Relaxed surfaces of Tl2Ti2O5 (C2/m)

Miller indices refer to the conventional cell with roughly a = 11.3 Å, b = 3.8 Å, c = 7.0 Å, beta = 100.5°. A slab's termination, or an adsorbate's site, needn't be the most stable one. Unless it was free, the lattice is the bulk crystal's, which may come from another functional.

A (001) slab (10 O, 4 Ti and 4 Tl atoms), relaxed in r2SCAN:
18
Lattice="3.7982 0 0 -1.8991 5.6442 0 0 0 26.6419" pbc="T T F"
Tl 1.899 0.237 7.231
O 0 1.802 7.648
Ti 0 2.277 9.329
O 1.899 2.627 9.649
O 0 4.24 9.873
O 0 0.696 10.291
Ti 1.899 4.458 10.466
O 1.899 4.136 12.154
Tl 1.899 1.41 12.422
Tl 0 4.235 14.22
O 0 1.508 14.488
Ti 0 1.186 16.176
O 1.899 4.949 16.351
O 1.899 1.404 16.769
O 0 3.017 16.993
Ti 1.899 3.367 17.313
O 1.899 3.843 18.994
Tl 0 5.407 19.411
